Relaxed structures from a DFT study of the CsCl-type IrAl(110) / 7.9 F atoms per nm² / CsCl-type IrAl(110) junction

They can include metastable forms and reference structures, such as a clean host or a free molecule. Learned potentials proposed many of the starting structures, and made any amorphous part.

The stack (Al52F5Ir52), relaxed in r2SCAN under constraints:
109
Lattice="7.3328 0 0 2.4443 8.6418 0 0 0 35" pbc="T T F"
Ir 3.666 0 6.5
Al 6.111 0.864 6.5
Ir 1.222 1.728 6.5
Al 3.666 2.593 6.5
Ir 6.111 3.457 6.5
Al 1.222 4.321 6.5
Ir 3.666 5.185 6.5
Al 6.111 6.049 6.5
Ir 8.555 6.913 6.5
Al 3.666 7.778 6.5
Ir 0 0 8.617
Al 2.444 0.864 8.617
Ir 4.889 1.728 8.617
Al 7.333 2.593 8.617
Ir 2.444 3.457 8.617
Al 4.889 4.321 8.617
Ir 7.333 5.185 8.617
Al 2.444 6.049 8.617
Ir 4.889 6.913 8.617
Al 7.333 7.778 8.617
Al 6.114 0.858 10.712
Ir 1.208 1.725 10.703
Al 3.655 2.599 10.725
Ir 6.113 3.462 10.736
Ir 3.659 5.181 10.738
Al 6.107 6.044 10.739
Ir 8.557 6.898 10.723
Al 3.664 7.761 10.717
Ir 6.111 8.634 10.678
Al 1.223 4.313 10.766
Al 2.475 0.801 12.754
Ir 4.879 1.692 12.787
Ir 4.856 6.871 12.842
Al 7.322 7.761 12.83
Ir 9.772 8.636 12.782
Ir 2.453 3.443 12.862
Al 4.847 4.302 12.917
Ir 7.292 5.162 12.87
Al 7.205 2.626 12.984
Al 2.46 6.014 12.99
Ir 1.366 1.658 14.718
Ir 8.418 6.942 14.94
Ir 6.049 8.589 14.912
Al 8.547 4.355 14.957
Al 5.932 5.957 14.978
Ir 6.17 1.031 15.075
Al 3.988 2.563 15.079
F 4.959 4.213 15.065
Al 3.539 7.739 15.116
F 3.959 6.199 16.041
F 2.524 4.239 16.24
F 7.453 3.84 16.363
F 6.081 5.807 16.815
Ir 1.972 0.777 16.955
Al 7.004 2.249 17.098
Al 2.491 5.837 17.127
Al 6.928 7.433 17.11
Ir 4.558 1.301 17.18
Ir 9.351 8.272 17.331
Al 3.186 2.38 18.971
Al 5.669 5.677 19.149
Al 3.373 7.418 19.212
Al 5.689 0.536 19.333
Ir 0.811 1.388 19.298
Ir 5.727 3.116 19.282
Al 8.136 4.005 19.274
Ir 8.124 6.554 19.293
Ir 5.716 8.319 19.287
Ir 3.218 4.888 19.359
Al 2.053 0.547 21.364
Ir 4.472 1.408 21.44
Al 6.909 2.285 21.361
Ir 2.037 3.109 21.413
Al 4.488 3.984 21.351
Ir 6.92 4.869 21.406
Al 2.038 5.733 21.377
Ir 4.503 6.607 21.424
Al 6.933 7.456 21.353
Ir 9.386 8.33 21.434
Al 5.705 0.548 23.509
Ir 0.817 1.408 23.517
Al 3.258 2.275 23.517
Ir 5.71 3.145 23.507
Al 8.154 3.997 23.497
Ir 3.266 4.864 23.496
Al 5.71 5.731 23.512
Ir 8.153 6.591 23.502
Al 3.271 7.456 23.515
Ir 5.71 8.321 23.519
Al 2.043 0.545 25.616
Ir 4.487 1.409 25.616
Al 6.931 2.273 25.616
Ir 2.043 3.137 25.616
Al 4.487 4.002 25.616
Ir 6.931 4.866 25.616
Al 2.043 5.73 25.616
Ir 4.487 6.594 25.616
Al 6.931 7.458 25.616
Ir 9.375 8.322 25.616
Al 5.709 0.545 27.732
Ir 0.82 1.409 27.732
Al 3.265 2.273 27.732
Ir 5.709 3.137 27.732
Al 8.153 4.002 27.732
Ir 3.265 4.866 27.732
Al 5.709 5.73 27.732
Ir 8.153 6.594 27.732
Al 3.265 7.458 27.732
Ir 5.709 8.322 27.732

The stack (Al52F5Ir52), relaxed in r2SCAN under constraints:
109
Lattice="7.3328 0 0 2.4443 8.6418 0 0 0 35" pbc="T T F"
Ir 3.666 0 6.5
Al 6.111 0.864 6.5
Ir 1.222 1.728 6.5
Al 3.666 2.593 6.5
Ir 6.111 3.457 6.5
Al 1.222 4.321 6.5
Ir 3.666 5.185 6.5
Al 6.111 6.049 6.5
Ir 8.555 6.913 6.5
Al 3.666 7.778 6.5
Ir 0 0 8.617
Al 2.444 0.864 8.617
Ir 4.889 1.728 8.617
Al 7.333 2.593 8.617
Ir 2.444 3.457 8.617
Al 4.889 4.321 8.617
Ir 7.333 5.185 8.617
Al 2.444 6.049 8.617
Ir 4.889 6.913 8.617
Al 7.333 7.778 8.617
Al 6.103 0.869 10.709
Ir 1.212 1.736 10.718
Al 3.654 2.597 10.724
Ir 6.11 3.464 10.748
Al 1.228 4.312 10.75
Al 6.116 6.039 10.723
Ir 8.567 6.908 10.707
Al 3.664 7.765 10.714
Ir 6.102 8.639 10.68
Ir 3.665 5.165 10.761
Al 2.431 0.832 12.802
Ir 4.871 1.723 12.793
Ir 7.342 5.18 12.829
Ir 4.888 6.88 12.813
Al 7.326 7.766 12.793
Ir 9.758 8.635 12.771
Ir 2.455 3.421 12.918
Al 2.487 6.01 12.946
Al 7.275 2.625 12.953
Al 4.894 4.29 13.045
Al 6.042 1.003 14.893
Ir 1.192 1.555 14.902
Al 1.269 4.384 14.93
Ir 8.466 6.939 14.909
Al 3.635 7.68 14.949
Ir 6.09 8.611 14.86
F 5.187 4.351 14.989
Al 6.021 5.995 14.988
Al 3.594 2.544 15.105
F 4.055 6.183 15.932
F 2.594 4.28 16.25
F 7.482 4.07 16.331
Ir 4.774 1.492 17.02
Al 2.559 6.005 17.014
F 6.129 5.989 16.965
Al 7.127 7.608 17.037
Ir 9.57 8.586 17.014
Ir 2.318 0.518 17.086
Al 7.115 2.479 17.061
Ir 3.732 7.512 18.812
Al 3.448 2.538 18.851
Al 5.9 5.856 18.954
Ir 8.429 6.755 19.132
Al 5.991 0.732 19.196
Ir 1.071 1.602 19.204
Ir 5.955 3.309 19.217
Al 8.382 4.176 19.178
Ir 3.454 5.007 19.301
Ir 6.026 8.556 19.309
Al 2.323 0.737 21.306
Ir 4.772 1.571 21.348
Al 7.184 2.462 21.279
Ir 2.311 3.283 21.315
Al 4.757 4.162 21.281
Ir 7.198 5.052 21.285
Al 2.325 5.922 21.286
Ir 4.801 6.796 21.301
Al 7.267 7.619 21.289
Ir 9.697 8.496 21.297
Al 6.006 0.707 23.392
Ir 1.102 1.579 23.418
Al 3.546 2.44 23.415
Ir 5.994 3.316 23.407
Al 8.434 4.169 23.393
Ir 3.548 5.033 23.398
Al 5.99 5.901 23.405
Ir 8.441 6.754 23.405
Al 3.56 7.623 23.404
Ir 6.001 8.483 23.428
Al 2.326 0.708 25.515
Ir 4.77 1.572 25.515
Al 7.214 2.437 25.515
Ir 2.326 3.301 25.515
Al 4.77 4.165 25.515
Ir 7.214 5.029 25.515
Al 2.326 5.893 25.515
Ir 4.77 6.758 25.515
Al 7.214 7.622 25.515
Ir 9.658 8.486 25.515
Al 5.992 0.708 27.632
Ir 1.104 1.572 27.632
Al 3.548 2.437 27.632
Ir 5.992 3.301 27.632
Al 8.436 4.165 27.632
Ir 3.548 5.029 27.632
Al 5.992 5.893 27.632
Ir 8.436 6.758 27.632
Al 3.548 7.622 27.632
Ir 5.992 8.486 27.632

The stack (Al52F5Ir52), relaxed in r2SCAN under constraints:
109
Lattice="7.3328 0 0 2.4443 8.6418 0 0 0 35" pbc="T T F"
Ir 3.666 0 6.5
Al 6.111 0.864 6.5
Ir 1.222 1.728 6.5
Al 3.666 2.593 6.5
Ir 6.111 3.457 6.5
Al 1.222 4.321 6.5
Ir 3.666 5.185 6.5
Al 6.111 6.049 6.5
Ir 8.555 6.913 6.5
Al 3.666 7.778 6.5
Ir 0 0 8.617
Al 2.444 0.864 8.617
Ir 4.889 1.728 8.617
Al 7.333 2.593 8.617
Ir 2.444 3.457 8.617
Al 4.889 4.321 8.617
Ir 7.333 5.185 8.617
Al 2.444 6.049 8.617
Ir 4.889 6.913 8.617
Al 7.333 7.778 8.617
Ir 3.67 0.003 10.734
Al 6.121 0.86 10.736
Ir 1.219 1.717 10.726
Al 3.677 2.593 10.71
Ir 6.116 3.459 10.71
Al 8.551 4.325 10.706
Ir 3.669 5.198 10.719
Al 6.101 6.06 10.729
Ir 8.552 6.917 10.737
Al 3.666 7.779 10.734
Ir 4.907 1.754 12.809
Ir 2.449 3.47 12.766
Ir 7.327 5.181 12.804
Ir 4.884 6.927 12.839
Al 2.443 0.869 12.861
Al 7.344 2.587 12.861
Al 4.892 4.328 12.85
Al 2.44 6.066 12.871
Al 7.335 7.785 12.886
Ir 2.447 8.629 12.86
Ir 3.696 0.017 14.912
Ir 1.207 1.752 14.903
Al 3.646 2.583 14.936
Ir 6.136 3.487 14.908
Al 1.229 4.325 14.945
Ir 3.674 5.195 14.902
Al 6.164 0.824 15.044
Al 6.062 6.049 14.995
Ir 8.555 6.899 14.968
Al 3.729 7.84 15.277
Ir 4.901 1.889 16.943
Ir 2.475 3.515 16.976
Al 6.887 7.619 16.967
Al 4.894 4.421 17.08
Ir 7.354 5.115 17.07
F 3.529 7.527 17.05
Al 7.482 2.403 17.167
Al 2.539 6.041 17.211
F 0.347 0.849 18.092
F 5.672 7.502 18.241
F 7.967 8.341 18.243
Al 3.384 2.371 19.119
Ir 5.919 3.24 19.214
Ir 1.109 3.77 19.214
Al 5.902 5.976 19.201
F 2.511 0.821 19.294
Ir 3.598 4.89 19.286
Al 6.441 0.783 19.351
Ir 8.463 6.355 19.389
Al 2.31 0.501 21.072
Al 7.315 2.324 21.306
Al 7.214 7.511 21.308
Ir 4.795 1.443 21.362
Al 4.803 4.028 21.369
Ir 7.217 4.87 21.433
Al 2.407 5.757 21.392
Ir 4.821 6.604 21.432
Ir 9.659 8.34 21.395
Ir 2.385 3.175 21.464
Al 6.024 0.558 23.45
Ir 1.137 1.41 23.488
Al 3.594 2.264 23.489
Ir 6.033 3.155 23.517
Al 8.462 4.013 23.498
Al 6.009 5.755 23.492
Ir 8.454 6.593 23.519
Al 3.578 7.475 23.48
Ir 6.023 8.348 23.477
Ir 3.58 4.865 23.551
Al 2.356 0.555 25.601
Ir 4.8 1.419 25.601
Al 7.245 2.283 25.601
Ir 2.356 3.148 25.601
Al 4.8 4.012 25.601
Ir 7.245 4.876 25.601
Al 2.356 5.74 25.601
Ir 4.8 6.604 25.601
Al 7.245 7.468 25.601
Ir 2.356 8.333 25.601
Al 6.023 0.555 27.718
Ir 1.134 1.419 27.718
Al 3.578 2.283 27.718
Ir 6.023 3.148 27.718
Al 1.134 4.012 27.718
Ir 3.578 4.876 27.718
Al 6.023 5.74 27.718
Ir 8.467 6.604 27.718
Al 3.578 7.468 27.718
Ir 6.023 8.333 27.718

The stack (Al52F5Ir52), relaxed in r2SCAN under constraints:
109
Lattice="7.3328 0 0 2.4443 8.6418 0 0 0 35" pbc="T T F"
Ir 3.666 0 6.5
Al 6.111 0.864 6.5
Ir 1.222 1.728 6.5
Al 3.666 2.593 6.5
Ir 6.111 3.457 6.5
Al 1.222 4.321 6.5
Ir 3.666 5.185 6.5
Al 6.111 6.049 6.5
Ir 8.555 6.913 6.5
Al 3.666 7.778 6.5
Ir 0 0 8.617
Al 2.444 0.864 8.617
Ir 4.889 1.728 8.617
Al 7.333 2.593 8.617
Ir 2.444 3.457 8.617
Al 4.889 4.321 8.617
Ir 7.333 5.185 8.617
Al 2.444 6.049 8.617
Ir 4.889 6.913 8.617
Al 7.333 7.778 8.617
Ir 3.669 0.003 10.734
Al 6.121 0.863 10.734
Ir 1.22 1.717 10.73
Al 3.676 2.59 10.712
Ir 6.117 3.458 10.712
Al 8.551 4.322 10.71
Ir 3.669 5.194 10.719
Al 6.102 6.058 10.724
Ir 8.553 6.919 10.734
Al 3.667 7.782 10.731
Ir 4.907 1.751 12.811
Ir 2.45 3.462 12.776
Al 4.897 4.321 12.846
Ir 7.324 5.183 12.802
Ir 4.883 6.927 12.834
Al 2.442 0.874 12.88
Al 7.346 2.584 12.877
Al 2.435 6.063 12.851
Al 7.332 7.79 12.874
Ir 2.449 8.634 12.863
Ir 3.716 0.003 14.915
Ir 1.21 1.753 14.949
Ir 6.117 3.498 14.91
Al 8.545 4.319 14.926
Ir 3.663 5.2 14.88
Ir 8.561 6.901 14.948
Al 3.674 2.557 14.965
Al 6.054 6.069 15.004
Al 6.18 0.832 15.058
Al 3.733 7.834 15.199
Ir 4.988 1.888 16.978
Ir 2.466 3.511 16.957
Al 4.859 4.428 17.035
Ir 7.329 5.117 17.039
Al 6.977 7.641 16.995
Al 2.435 6.014 17.077
F 3.55 7.535 17.081
Al 7.545 2.236 17.34
F 5.624 7.506 18.201
F 7.831 8.569 18.211
F 0.496 0.728 18.297
Al 3.437 2.485 19.114
Ir 5.912 3.415 19.13
Al 3.396 7.804 19.099
Ir 1.115 3.854 19.169
Ir 3.581 5.072 19.227
Al 5.99 5.959 19.171
F 2.671 0.847 19.325
Ir 8.527 6.537 19.305
Al 7.305 2.318 21.018
Al 2.387 0.679 21.19
Al 7.263 7.635 21.24
Al 4.802 4.135 21.3
Ir 4.808 6.743 21.312
Ir 4.84 1.572 21.357
Ir 2.376 3.286 21.409
Ir 7.217 4.981 21.366
Al 2.367 5.843 21.363
Ir 2.399 8.418 21.353
Al 6.033 0.67 23.402
Ir 1.137 1.523 23.425
Al 3.609 2.371 23.425
Al 8.454 4.112 23.438
Al 6.006 5.858 23.419
Al 3.57 7.58 23.414
Ir 6.021 8.437 23.416
Ir 6.045 3.27 23.456
Ir 3.585 4.978 23.481
Ir 8.443 6.699 23.464
Al 2.354 0.655 25.538
Ir 4.798 1.519 25.538
Al 7.242 2.384 25.538
Ir 2.354 3.248 25.538
Al 4.798 4.112 25.538
Ir 7.242 4.976 25.538
Al 2.354 5.84 25.538
Ir 4.798 6.705 25.538
Al 7.242 7.569 25.538
Ir 9.687 8.433 25.538
Al 6.02 0.655 27.655
Ir 1.132 1.519 27.655
Al 3.576 2.384 27.655
Ir 6.02 3.248 27.655
Al 8.465 4.112 27.655
Ir 3.576 4.976 27.655
Al 6.02 5.84 27.655
Ir 8.465 6.705 27.655
Al 3.576 7.569 27.655
Ir 6.02 8.433 27.655

The stack (Al52F5Ir52), relaxed in r2SCAN under constraints:
109
Lattice="7.3328 0 0 2.4443 8.6418 0 0 0 35" pbc="T T F"
Ir 3.666 0 6.5
Al 6.111 0.864 6.5
Ir 1.222 1.728 6.5
Al 3.666 2.593 6.5
Ir 6.111 3.457 6.5
Al 1.222 4.321 6.5
Ir 3.666 5.185 6.5
Al 6.111 6.049 6.5
Ir 8.555 6.913 6.5
Al 3.666 7.778 6.5
Ir 0 0 8.617
Al 2.444 0.864 8.617
Ir 4.889 1.728 8.617
Al 7.333 2.593 8.617
Ir 2.444 3.457 8.617
Al 4.889 4.321 8.617
Ir 7.333 5.185 8.617
Al 2.444 6.049 8.617
Ir 4.889 6.913 8.617
Al 7.333 7.778 8.617
Al 6.117 0.859 10.724
Ir 1.218 1.715 10.726
Al 3.673 2.589 10.709
Ir 6.111 3.457 10.711
Al 8.544 4.327 10.71
Ir 3.667 5.195 10.725
Al 6.102 6.056 10.73
Ir 8.555 6.917 10.736
Al 3.673 7.772 10.737
Ir 6.113 8.638 10.731
Ir 4.899 1.732 12.796
Ir 2.442 3.463 12.765
Ir 7.318 5.178 12.81
Ir 2.448 8.632 12.844
Al 2.446 0.861 12.872
Al 7.33 2.589 12.866
Al 4.89 4.331 12.857
Al 2.428 6.059 12.883
Ir 4.89 6.919 12.852
Al 7.339 7.764 12.892
Ir 3.682 0.032 14.927
Ir 1.189 1.751 14.918
Al 3.629 2.602 14.899
Ir 6.098 3.485 14.893
Al 8.54 4.32 14.938
Ir 3.685 5.206 14.914
Al 6.159 0.788 15.02
Ir 8.581 6.865 14.973
Al 6.115 6.102 15.139
Al 3.674 7.809 15.11
Ir 4.911 1.879 16.86
Ir 2.472 3.508 16.945
F 3.795 7.674 16.989
Al 4.851 4.383 17.071
Ir 7.328 4.896 17.106
Al 7.474 2.269 17.197
Al 2.413 6.078 17.207
Al 5.578 8.377 17.261
F 7.352 8.595 18.005
F 7.378 0.645 18.114
F 5.554 7.091 18.415
F 2.578 0.743 18.618
Al 3.399 2.299 19.14
Ir 5.901 3.108 19.166
Ir 1.128 3.533 19.203
Al 6.179 0.059 19.281
Ir 3.598 4.783 19.295
Al 6.072 5.648 19.292
Ir 8.561 6.197 19.449
Al 7.312 2.041 21.139
Al 2.36 0.288 21.293
Ir 4.806 1.203 21.28
Al 7.233 7.271 21.317
Al 4.807 3.798 21.358
Al 2.416 5.513 21.444
Ir 2.392 8.117 21.427
Ir 2.379 2.908 21.458
Ir 7.239 4.629 21.456
Ir 4.83 6.374 21.459
Al 6.042 0.327 23.441
Ir 1.15 1.175 23.506
Al 3.617 2.02 23.489
Ir 6.041 2.896 23.506
Al 1.135 3.76 23.511
Al 6.018 5.5 23.505
Ir 8.464 6.353 23.533
Al 3.591 7.231 23.511
Ir 6.053 8.106 23.497
Ir 3.586 4.607 23.554
Al 2.37 0.309 25.612
Ir 4.814 1.173 25.612
Al 7.259 2.037 25.612
Ir 2.37 2.901 25.612
Al 4.814 3.765 25.612
Ir 7.259 4.629 25.612
Al 2.37 5.494 25.612
Ir 4.814 6.358 25.612
Al 7.259 7.222 25.612
Ir 2.37 8.086 25.612
Al 6.036 0.309 27.729
Ir 1.148 1.173 27.729
Al 3.592 2.037 27.729
Ir 6.036 2.901 27.729
Al 1.148 3.765 27.729
Ir 3.592 4.629 27.729
Al 6.036 5.494 27.729
Ir 8.481 6.358 27.729
Al 3.592 7.222 27.729
Ir 6.036 8.086 27.729

The stack (Al52F5Ir52), relaxed in r2SCAN under constraints:
109
Lattice="7.3328 0 0 2.4443 8.6418 0 0 0 35" pbc="T T F"
Ir 3.666 0 6.5
Al 6.111 0.864 6.5
Ir 1.222 1.728 6.5
Al 3.666 2.593 6.5
Ir 6.111 3.457 6.5
Al 1.222 4.321 6.5
Ir 3.666 5.185 6.5
Al 6.111 6.049 6.5
Ir 8.555 6.913 6.5
Al 3.666 7.778 6.5
Ir 0 0 8.617
Al 2.444 0.864 8.617
Ir 4.889 1.728 8.617
Al 7.333 2.593 8.617
Ir 2.444 3.457 8.617
Al 4.889 4.321 8.617
Ir 7.333 5.185 8.617
Al 2.444 6.049 8.617
Ir 4.889 6.913 8.617
Al 7.333 7.778 8.617
Al 6.119 0.861 10.724
Ir 1.221 1.718 10.728
Al 3.675 2.591 10.711
Ir 6.114 3.458 10.708
Al 8.546 4.329 10.712
Ir 3.668 5.197 10.724
Al 6.104 6.056 10.728
Ir 8.555 6.92 10.737
Al 3.671 7.776 10.739
Ir 6.114 8.641 10.735
Ir 4.913 1.741 12.802
Ir 2.447 3.467 12.772
Ir 7.316 5.178 12.808
Ir 4.889 6.916 12.848
Al 2.452 0.865 12.87
Al 7.344 2.584 12.863
Al 4.898 4.328 12.853
Al 2.425 6.061 12.878
Al 7.331 7.773 12.892
Ir 2.445 8.639 12.85
Ir 3.642 0.036 14.921
Ir 1.206 1.736 14.934
Al 3.665 2.598 14.902
Ir 6.129 3.462 14.906
Al 8.551 4.319 14.936
Ir 3.688 5.193 14.913
Ir 8.561 6.876 14.953
Al 6.117 0.8 15.055
Al 3.652 7.791 15.073
Al 6.081 6.143 15.165
Ir 4.772 1.809 16.971
Ir 2.464 3.479 16.958
F 3.66 7.735 17.009
Al 7.388 2.49 17.133
Al 4.865 4.377 17.06
Ir 7.337 5.008 17.061
Al 2.492 6.072 17.133
Al 2.75 0.239 17.235
F 0.263 0.93 18.05
F 5.718 7.459 18.128
F 7.973 8.307 18.181
F 2.429 0.8 19.03
Al 3.44 2.433 19.14
Al 5.927 5.991 19.115
Ir 5.912 3.297 19.19
Ir 1.13 3.809 19.186
Ir 3.584 4.959 19.23
Al 6.293 0.775 19.276
Ir 8.446 6.411 19.268
Al 2.288 0.536 21.068
Al 7.29 2.344 21.214
Al 7.191 7.54 21.232
Ir 4.742 1.47 21.29
Al 4.776 4.07 21.322
Al 2.36 5.807 21.312
Ir 9.635 8.39 21.334
Ir 2.363 3.188 21.414
Ir 7.196 4.91 21.367
Ir 4.794 6.643 21.352
Al 5.999 0.591 23.39
Ir 1.11 1.447 23.433
Al 3.571 2.298 23.443
Ir 6.006 3.185 23.448
Al 8.431 4.051 23.439
Al 5.98 5.79 23.426
Al 3.551 7.508 23.414
Ir 5.996 8.38 23.417
Ir 3.55 4.902 23.482
Ir 8.427 6.629 23.454
Al 2.329 0.59 25.54
Ir 4.773 1.454 25.54
Al 7.217 2.318 25.54
Ir 2.329 3.183 25.54
Al 4.773 4.047 25.54
Ir 7.217 4.911 25.54
Al 2.329 5.775 25.54
Ir 4.773 6.639 25.54
Al 7.217 7.503 25.54
Ir 9.662 8.368 25.54
Al 5.995 0.59 27.657
Ir 1.107 1.454 27.657
Al 3.551 2.318 27.657
Ir 5.995 3.183 27.657
Al 8.44 4.047 27.657
Ir 3.551 4.911 27.657
Al 5.995 5.775 27.657
Ir 8.44 6.639 27.657
Al 3.551 7.503 27.657
Ir 5.995 8.368 27.657

The stack (Al51F5Ir51), relaxed in r2SCAN under constraints:
107
Lattice="7.3328 0 0 2.4443 8.6418 0 0 0 35" pbc="T T F"
Ir 3.666 0 6.5
Al 6.111 0.864 6.5
Ir 1.222 1.728 6.5
Al 3.666 2.593 6.5
Ir 6.111 3.457 6.5
Al 1.222 4.321 6.5
Ir 3.666 5.185 6.5
Al 6.111 6.049 6.5
Ir 8.555 6.913 6.5
Al 3.666 7.778 6.5
Ir 0 0 8.617
Al 2.444 0.864 8.617
Ir 4.889 1.728 8.617
Al 7.333 2.593 8.617
Ir 2.444 3.457 8.617
Al 4.889 4.321 8.617
Ir 7.333 5.185 8.617
Al 2.444 6.049 8.617
Ir 4.889 6.913 8.617
Al 7.333 7.778 8.617
Al 6.109 0.866 10.733
Ir 1.221 1.721 10.725
Al 3.669 2.59 10.715
Ir 6.113 3.456 10.712
Al 1.225 4.317 10.727
Ir 3.664 5.185 10.715
Al 6.105 6.05 10.717
Ir 8.555 6.914 10.729
Al 3.663 7.776 10.721
Ir 6.106 8.64 10.736
Ir 4.891 1.752 12.809
Ir 2.458 3.454 12.797
Ir 7.319 5.175 12.794
Ir 4.871 6.896 12.811
Ir 2.454 8.636 12.818
Al 2.445 0.874 12.89
Al 7.352 2.579 12.874
Al 4.877 4.319 12.858
Al 2.439 6.048 12.892
Al 7.334 7.775 12.855
Al 6.119 0.86 14.945
Ir 1.199 1.74 14.947
Ir 6.1 3.477 14.914
Al 1.236 4.326 14.914
Ir 8.566 6.943 14.921
Ir 6.165 8.615 14.89
Ir 3.677 5.174 14.953
Al 5.998 6.11 15.036
Al 3.698 7.824 15.064
Al 3.747 2.481 15.241
Ir 7.359 5.288 16.876
Ir 2.354 3.505 17.023
Al 7.217 2.642 17.061
Al 2.493 5.992 17.104
Al 6.822 7.787 17.271
Ir 4.985 4.068 17.352
F 3.163 7.668 17.369
F 6.698 1.069 17.811
F 4.176 0.79 18.031
F 5.33 7.296 18.139
Al 4.08 2.343 18.905
Al 2.436 8.419 18.872
F 1.588 0.618 19.072
Ir 7.826 3.858 19.116
Al 5.581 5.747 19.078
Ir 3.122 4.689 19.248
Ir 8.114 6.505 19.19
Al 1.917 0.659 20.907
Al 6.784 2.373 21.01
Al 6.798 7.677 21.034
Ir 4.305 1.57 21.291
Ir 1.894 3.256 21.311
Al 4.445 4.087 21.252
Ir 6.862 5.035 21.322
Al 2.016 5.861 21.268
Ir 4.433 6.671 21.283
Ir 9.249 8.429 21.268
Al 5.586 0.652 23.321
Ir 0.696 1.5 23.336
Al 8.05 4.094 23.346
Al 3.156 7.572 23.314
Al 3.136 2.362 23.355
Ir 5.62 3.252 23.371
Ir 3.16 4.954 23.412
Al 5.591 5.855 23.355
Ir 8.034 6.703 23.396
Ir 5.589 8.423 23.353
Al 1.929 0.645 25.457
Ir 4.373 1.509 25.457
Al 6.818 2.373 25.457
Ir 1.929 3.238 25.457
Al 4.373 4.102 25.457
Ir 6.818 4.966 25.457
Al 1.929 5.83 25.457
Ir 4.373 6.694 25.457
Al 6.818 7.558 25.457
Ir 9.262 8.423 25.457
Al 5.595 0.645 27.574
Ir 0.707 1.509 27.574
Al 3.151 2.373 27.574
Ir 5.595 3.238 27.574
Al 8.04 4.102 27.574
Ir 3.151 4.966 27.574
Al 5.595 5.83 27.574
Ir 8.04 6.694 27.574
Al 3.151 7.558 27.574
Ir 5.595 8.423 27.574

The stack (Al52F5Ir52), relaxed in r2SCAN under constraints:
109
Lattice="7.3328 0 0 2.4443 8.6418 0 0 0 35" pbc="T T F"
Ir 3.666 0 6.5
Al 6.111 0.864 6.5
Ir 1.222 1.728 6.5
Al 3.666 2.593 6.5
Ir 6.111 3.457 6.5
Al 1.222 4.321 6.5
Ir 3.666 5.185 6.5
Al 6.111 6.049 6.5
Ir 8.555 6.913 6.5
Al 3.666 7.778 6.5
Ir 0 0 8.617
Al 2.444 0.864 8.617
Ir 4.889 1.728 8.617
Al 7.333 2.593 8.617
Ir 2.444 3.457 8.617
Al 4.889 4.321 8.617
Ir 7.333 5.185 8.617
Al 2.444 6.049 8.617
Ir 4.889 6.913 8.617
Al 7.333 7.778 8.617
Ir 3.668 -0.001 10.734
Al 6.12 0.856 10.735
Ir 1.216 1.712 10.727
Al 3.675 2.589 10.708
Ir 6.114 3.456 10.711
Al 8.548 4.323 10.703
Ir 3.667 5.195 10.721
Al 6.098 6.057 10.73
Ir 8.55 6.913 10.739
Al 3.665 7.775 10.734
Ir 4.902 1.745 12.805
Ir 2.443 3.464 12.759
Ir 7.319 5.171 12.807
Ir 4.883 6.923 12.841
Al 2.442 0.861 12.866
Al 7.34 2.581 12.865
Al 4.892 4.321 12.853
Al 2.435 6.061 12.874
Al 7.333 7.777 12.887
Ir 2.445 8.623 12.862
Ir 3.707 0.009 14.92
Ir 1.209 1.751 14.91
Al 3.63 2.596 14.909
Ir 6.128 3.463 14.923
Al 8.546 4.333 14.936
Ir 3.676 5.198 14.894
Al 6.172 0.82 15.041
Al 6.065 6.036 14.992
Ir 8.553 6.893 14.974
Al 3.734 7.84 15.28
Ir 4.885 1.875 16.875
Ir 2.45 3.562 16.939
Al 6.815 7.578 17.008
Al 4.881 4.406 17.083
Ir 7.336 5.098 17.086
F 3.531 7.521 17.055
Al 7.464 2.366 17.169
Al 2.515 6.053 17.202
F 0.429 0.839 18.156
F 7.975 8.294 18.228
F 3.286 1.073 18.26
F 5.633 7.428 18.327
Ir 5.908 3.198 19.222
Ir 1.103 3.719 19.201
Al 5.909 5.895 19.234
Al 6.442 0.734 19.337
Al 3.401 2.439 19.296
Ir 3.587 4.896 19.278
Ir 8.461 6.306 19.412
Al 2.267 0.443 21.312
Al 7.24 2.257 21.327
Al 7.164 7.443 21.314
Ir 4.71 1.364 21.361
Al 4.753 3.966 21.382
Ir 7.169 4.804 21.448
Al 2.356 5.676 21.419
Ir 9.609 8.28 21.398
Ir 2.305 3.079 21.485
Ir 4.768 6.541 21.451
Al 5.97 0.486 23.468
Ir 1.076 1.34 23.526
Al 3.543 2.196 23.519
Ir 5.973 3.079 23.533
Al 8.399 3.948 23.53
Al 5.954 5.679 23.511
Ir 8.401 6.525 23.538
Al 3.517 7.398 23.508
Ir 5.974 8.273 23.513
Ir 3.52 4.787 23.564
Al 2.298 0.481 25.628
Ir 4.743 1.345 25.628
Al 7.187 2.21 25.628
Ir 2.298 3.074 25.628
Al 4.743 3.938 25.628
Ir 7.187 4.802 25.628
Al 2.298 5.666 25.628
Ir 4.743 6.53 25.628
Al 7.187 7.395 25.628
Ir 9.631 8.259 25.628
Al 5.965 0.481 27.745
Ir 1.076 1.345 27.745
Al 3.52 2.21 27.745
Ir 5.965 3.074 27.745
Al 8.409 3.938 27.745
Ir 3.52 4.802 27.745
Al 5.965 5.666 27.745
Ir 8.409 6.53 27.745
Al 3.52 7.395 27.745
Ir 5.965 8.259 27.745
